Relaxed structures from a DFT study of gaseous YCl2(NEtMe); name: dichloro(ethylmethylamido)yttrium

They can include metastable forms and fragments. An ion may have rearranged or come apart. Learned potentials proposed many of the starting structures.

The neutral form of YCl2(NEtMe) (3 C, 2 Cl, 8 H, 1 N and 1 Y atoms, singlet), relaxed in ωB97X-D3(BJ):
15
pbc="F F F"
Y -0.195 1.376 1.596
Cl 0.334 1.093 3.994
Cl -1.104 3.48 0.688
C -0.568 0.708 -1.769
C -0.013 -0.521 -1.062
N 0.164 -0.285 0.359
C 0.702 -1.448 1.052
H 0.108 1.574 -1.663
H -1.551 0.999 -1.361
H -0.699 0.522 -2.846
H -0.694 -1.381 -1.223
H 0.955 -0.808 -1.522
H 0.829 -1.239 2.131
H 1.694 -1.744 0.66
H 0.035 -2.328 0.967

The cation of YCl2(NEtMe) (3 C, 2 Cl, 8 H, 1 N and 1 Y atoms, charge +1, doublet), relaxed in ωB97X-D3(BJ):
15
pbc="F F F"
Y -0.24 1.794 1.069
Cl 1.446 2.286 2.691
Cl -2.579 1.728 1.559
C -0.155 0.907 -1.619
C 0.101 -0.48 -1.029
N 0.177 -0.41 0.411
C 0.376 -1.638 1.125
H 0.668 1.617 -1.38
H -1.148 1.309 -1.328
H -0.176 0.882 -2.718
H -0.701 -1.187 -1.315
H 1.042 -0.913 -1.419
H 0.814 -1.44 2.113
H 0.994 -2.352 0.556
H -0.618 -2.103 1.284

The anion of YCl2(NEtMe) (3 C, 2 Cl, 8 H, 1 N and 1 Y atoms, charge -1, doublet), relaxed in ωB97X-D3(BJ):
15
pbc="F F F"
Y -0.21 0.897 1.997
Cl -1.322 3.102 1.455
Cl 1.832 1.159 3.47
C -1.541 0.433 -1.183
C -0.288 -0.424 -1.038
N 0.315 -0.281 0.263
C 1.483 -1.123 0.406
H -1.308 1.503 -1.058
H -2.288 0.164 -0.416
H -2.009 0.295 -2.172
H -0.554 -1.49 -1.231
H 0.433 -0.151 -1.844
H 1.931 -1.01 1.409
H 2.281 -0.873 -0.329
H 1.248 -2.202 0.272

The neutral form of YCl(NEtMe) (3 C, 1 Cl, 8 H, 1 N and 1 Y atoms, doublet), relaxed in ωB97X-D3(BJ):
14
pbc="F F F"
Y 2.257 0.772 -0.093
Cl 3.659 -1.091 0.665
C -0.222 -1.688 0.603
C -0.839 -0.397 0.08
N 0.177 0.598 -0.199
C -0.363 1.847 -0.704
H 0.339 -1.51 1.535
H 0.478 -2.12 -0.132
H -0.997 -2.44 0.814
H -1.564 -0.004 0.821
H -1.427 -0.61 -0.837
H -0.908 1.724 -1.66
H -1.045 2.342 0.015
H 0.454 2.578 -0.907

The cation of YCl(NEtMe) (3 C, 1 Cl, 8 H, 1 N and 1 Y atoms, charge +1, singlet), relaxed in ωB97X-D3(BJ):
14
pbc="F F F"
Y -0.142 -1.579 1.284
Cl 0.623 -1.788 3.536
C -0.893 -1.103 -1.286
C -0.242 0.238 -0.909
N 0.256 0.231 0.468
C 0.886 1.48 0.878
H -1.261 -1.086 -2.321
H -1.8 -1.339 -0.684
H -0.182 -1.961 -1.27
H 0.582 0.435 -1.618
H -0.989 1.039 -1.048
H 0.175 2.321 0.812
H 1.755 1.712 0.24
H 1.232 1.402 1.919

The anion of YCl(NEtMe) (3 C, 1 Cl, 8 H, 1 N and 1 Y atoms, charge -1, singlet), relaxed in ωB97X-D3(BJ):
14
pbc="F F F"
Y 2.49 0.068 -0.272
Cl 3.373 -2.043 0.775
C -0.511 -1.44 0.884
C -0.831 -0.133 0.164
N 0.342 0.552 -0.345
C -0.075 1.777 -1.011
H 0.155 -1.268 1.746
H -0.001 -2.152 0.214
H -1.433 -1.92 1.254
H -1.394 0.529 0.863
H -1.544 -0.351 -0.666
H -0.756 1.58 -1.869
H -0.609 2.47 -0.324
H 0.793 2.332 -1.413
